Relaxed surfaces of Zr2BeAs (P21/m)

Miller indices refer to the conventional cell with roughly a = 5.3 Å, b = 3.6 Å, c = 7.5 Å, beta = 110.1°. A slab's termination, or an adsorbate's site, needn't be the most stable one. Unless it was free, the lattice is the bulk crystal's, which may come from another functional.

A (10-1) slab with S added as an adsorbate (As8Be8SZr16), relaxed in RPBE with the first 16 atoms held:
33
Lattice="7.3255 0 0 0 7.6365 0 0 0 22.9417" pbc="T T F"
Zr 2.747 2.742 6.468
Zr 6.41 2.742 6.468
Zr 2.747 6.845 6.477
Zr 6.41 6.845 6.477
As 0.916 4.802 6.832
As 4.578 4.802 6.832
Be 0.916 0.969 7.129
Be 4.578 0.969 7.129
Be 2.747 4.8 8.437
Be 6.41 4.8 8.437
As 2.747 0.974 8.59
As 6.41 0.974 8.59
Zr 0.916 2.982 9.083
Zr 4.578 2.982 9.083
Zr 0.916 6.617 9.179
Zr 4.578 6.617 9.179
Zr 6.41 4.868 11.239
Zr 6.41 0.851 11.335
Zr 2.748 4.883 11.285
Zr 2.748 0.841 11.379
As 0.946 2.867 11.841
As 4.549 2.867 11.841
Be 0.908 6.676 12.023
Be 4.587 6.676 12.024
Be 6.41 2.873 13.106
Be 2.748 2.871 13.362
As 6.411 6.673 13.535
As 2.747 6.675 13.698
Zr 0.868 1.12 14.007
Zr 4.628 1.12 14.006
Zr 0.866 4.608 14.003
Zr 4.63 4.608 14.003
S 6.41 2.875 15.164
